Relaxed crystal structures

Ba2SnF8 (C2/m), relaxed in r2SCAN:
{"group": "C2/m", "cell": {"a": 10.735, "b": 8.048, "c": 4.952, "beta": 109.13}, "sites": [["Ba", "4i", 0.3363, 0, 0.6409], ["Sn", "2a", 0, 0, 0], ["F", "4i", 0.1121, 0, 0.7611], ["F", "4i", 0.4111, 0, 0.1928], ["F", "8j", 0.1197, 0.1707, 0.2442]]}

HfSnF8 (Cmmm), relaxed in r2SCAN:
{"group": "Cmmm", "cell": {"a": 7.832, "b": 5.783, "c": 5.79}, "sites": [["Sn", "2a", 0, 0, 0], ["Hf", "2c", 0.5, 0, 0.5], ["F", "8n", 0, 0.2513, 0.2468], ["F", "4g", 0.2411, 0, 0], ["F", "4h", 0.2527, 0, 0.5]]}

Be2SnF8 (Pbam), relaxed in r2SCAN:
{"group": "Pbam", "cell": {"a": 5.05, "b": 9.941, "c": 5.405}, "sites": [["Sn", "2a", 0, 0, 0], ["Be", "4h", 0.266, 0.1661, 0.5], ["F", "8i", 0.2403, 0.0715, 0.2691], ["F", "4h", 0.5418, 0.23, 0.5], ["F", "4g", 0.8024, 0.1621, 0]]}

ZrSnF8 (P42/m), relaxed in r2SCAN:
{"group": "P4_2/m", "cell": {"a": 7.077, "c": 7.264}, "sites": [["Zr", "2e", 0, 0, 0.25], ["Sn", "2c", 0, 0.5, 0], ["F", "8k", 0.0228, 0.2872, 0.1876], ["F", "4j", 0.1613, 0.9866, 0], ["F", "4j", 0.2638, 0.5303, 0]]}

ScSnF7 (Imma), relaxed in r2SCAN:
{"group": "Imma", "cell": {"a": 7.673, "b": 11.395, "c": 6.826}, "sites": [["Sc", "4c", 0.25, 0.25, 0.25], ["Sn", "4b", 0, 0, 0.5], ["F", "4e", 0, 0.25, 0.1636], ["F", "8h", 0, 0.4636, 0.7706], ["F", "16j", 0.1827, 0.3749, 0.4476]]}

Al3Sn2F17 (C2/m), relaxed in r2SCAN:
{"group": "C2/m", "cell": {"a": 8.343, "b": 5.515, "c": 11.184, "beta": 99.12}, "sites": [["Al", "2a", 0, 0, 0], ["Al", "4i", 0.7998, 0, 0.4082], ["Sn", "4i", 0.4138, 0, 0.1921], ["F", "4i", 0.1672, 0, 0.1333], ["F", "8j", 0.3905, 0.281, 0.0729], ["F", "4i", 0.6195, 0, 0.1357], ["F", "4i", 0.5885, 0, 0.3473], ["F", "8j", 0.3503, 0.2695, 0.3017], ["F", "2c", 0, 0, 0.5], ["F", "4f", 0.25, 0.25, 0.5]]}

Al3Sn2F17 (R-3m), relaxed in r2SCAN:
{"group": "R-3m", "cell": {"a": 6.89, "c": 21.239}, "sites": [["Al", "9e", 0.5, 0, 0], ["Sn", "6c", 0, 0, 0.1868], ["F", "6c", 0, 0, 0.0969], ["F", "9d", 0.5, 0, 0.5], ["F", "18h", 0.5366, 0.4634, 0.0832], ["F", "18h", 0.2109, 0.7891, 0.0139]]}

Al3Sn2F17 (C2), relaxed in r2SCAN:
{"group": "C2", "cell": {"a": 11.854, "b": 6.872, "c": 8.152, "beta": 118.88}, "sites": [["Al", "2a", 0, 0.75, 0], ["Al", "4c", 0.7513, -0.0016, -0.0025], ["Sn", "4c", 0.8123, 0.2355, 0.4351], ["F", "2b", 0, 0.2915, 0.5], ["F", "4c", 0.8213, 0.0506, 0.2494], ["F", "4c", 0.8077, 0.4431, 0.246], ["F", "4c", 0.9034, 0.1518, 0.689], ["F", "4c", 0.7842, 0.4729, 0.5507], ["F", "4c", 0.6197, 0.2542, 0.2487], ["F", "4c", 0.7233, 0.7494, 0.041], ["F", "4c", 0.5905, 0.4316, 0.9573], ["F", "4c", 0.5929, 0.0639, 0.9611]]}

Al3Sn2F17 (Cm), relaxed in r2SCAN:
{"group": "Cm", "cell": {"a": 11.896, "b": 6.847, "c": 8.178, "beta": 119.16}, "sites": [["Al", "2a", 0, 0, 0], ["Al", "4b", 0.2536, 0.2477, 0.004], ["Sn", "2a", 0.3059, 0, 0.4374], ["Sn", "2a", 0.6834, 0, 0.5675], ["F", "2a", 0.3346, 0, 0.6876], ["F", "2a", 0.1162, 0, 0.2518], ["F", "2a", 0.8802, 0, 0.7575], ["F", "2a", 0.4964, 0, 0.5626], ["F", "2a", 0.554, 0, 0.3111], ["F", "2a", 0.7259, 0, 0.041], ["F", "2a", 0.2764, 0, 0.9595], ["F", "4b", 0.2534, 0.2847, 0.4741], ["F", "4b", 0.1898, 0.2977, 0.753], ["F", "4b", 0.3195, 0.1876, 0.2496], ["F", "4b", 0.9111, 0.1853, 0.0447], ["F", "4b", 0.0939, 0.185, 0.9629]]}

Al3Sn2F17 (Cm), relaxed in r2SCAN:
{"group": "Cm", "cell": {"a": 11.894, "b": 6.832, "c": 8.385, "beta": 115.14}, "sites": [["Al", "2a", 0, 0, 0], ["Al", "4b", 0.2508, 0.2476, 0.0033], ["Sn", "2a", 0.2806, 0, 0.4169], ["Sn", "2a", 0.714, 0, 0.5977], ["F", "2a", 0.1938, 0, 0.5646], ["F", "2a", 0.1026, 0, 0.2293], ["F", "2a", 0.8959, 0, 0.7702], ["F", "2a", 0.4464, 0, 0.5941], ["F", "2a", 0.5605, 0, 0.3967], ["F", "2a", 0.7245, 0, 0.0453], ["F", "2a", 0.2757, 0, 0.9529], ["F", "4b", 0.2777, 0.3019, 0.4843], ["F", "4b", 0.1948, 0.3088, 0.7664], ["F", "4b", 0.3041, 0.1823, 0.2323], ["F", "4b", 0.9057, 0.1867, 0.0364], ["F", "4b", 0.0934, 0.1868, 0.9625]]}

Al3Sn2F17 (C2/c), relaxed in r2SCAN:
{"group": "C2/c", "cell": {"a": 15.878, "b": 6.64, "c": 11.977, "beta": 107.02}, "sites": [["Al", "4c", 0.25, 0.25, 0], ["Al", "8f", 0.2427, 0.0083, 0.7442], ["Sn", "8f", 0.0448, 0.2759, 0.0785], ["F", "4a", 0, 0, 0], ["F", "8f", 0.0287, 0.3819, 0.5748], ["F", "8f", 0.0505, 0.268, 0.3573], ["F", "8f", 0.1274, 0.0567, 0.1819], ["F", "8f", 0.1339, 0.2717, 0.9884], ["F", "8f", 0.1416, 0.421, 0.2014], ["F", "8f", 0.2226, 0.2634, 0.6997], ["F", "8f", 0.2249, 0.0692, 0.8829], ["F", "8f", 0.2395, 0.4466, 0.8943]]}

Al3Sn2F17 (P-1), relaxed in r2SCAN:
{"group": "P-1", "cell": {"a": 6.701, "b": 6.858, "c": 8.709, "alpha": 92.42, "beta": 66.79, "gamma": 60.63}, "sites": [["Al", "1b", 0, 0, 0.5], ["Al", "1g", 0, 0.5, 0.5], ["Al", "1h", 0.5, 0.5, 0.5], ["Sn", "2i", 0.145, 0.1561, 0.0921], ["F", "1a", 0, 0, 0], ["F", "2i", 0.5251, 0.1489, 0.0448], ["F", "2i", 0.1746, 0.2854, 0.9033], ["F", "2i", 0.7477, 0.3681, 0.2658], ["F", "2i", 0.1278, 0.977, 0.2705], ["F", "2i", 0.0962, 0.3943, 0.2746], ["F", "2i", 0.327, 0.4006, 0.4476], ["F", "2i", 0.938, 0.7788, 0.4675], ["F", "2i", 0.321, 0.7741, 0.461]]}

AlSnF7 (P3121), relaxed in r2SCAN:
{"group": "P3_121", "cell": {"a": 7.093, "c": 16.949}, "sites": [["Sn", "3a", 0.361, 0, "1/3"], ["Sn", "3b", 0.2663, 0, "5/6"], ["Al", "6c", 0.8624, 0.4983, 0.333], ["F", "6c", 0.6298, 0.5336, 0.3092], ["F", "6c", 0.676, 0.2201, 0.3571], ["F", "6c", 0.2696, 0.2228, 0.3581], ["F", "6c", 0.844, 0.5693, 0.4343], ["F", "6c", 0.4541, 0.5738, 0.4353], ["F", "6c", 0.3135, 0.9107, 0.4399], ["F", "6c", 0.8373, 0.9606, 0.4247]]}

AlSnF7 (Cmcm), relaxed in r2SCAN:
{"group": "Cmcm", "cell": {"a": 5.398, "b": 14.974, "c": 5.405}, "sites": [["Al", "4c", 0, 0.122, 0.25], ["Sn", "4c", 0, 0.3806, 0.25], ["F", "4c", 0, 0.0104, 0.25], ["F", "4c", 0, 0.2471, 0.25], ["F", "4c", 0, 0.5063, 0.25], ["F", "16h", 0.2401, 0.1366, 0.0087]]}
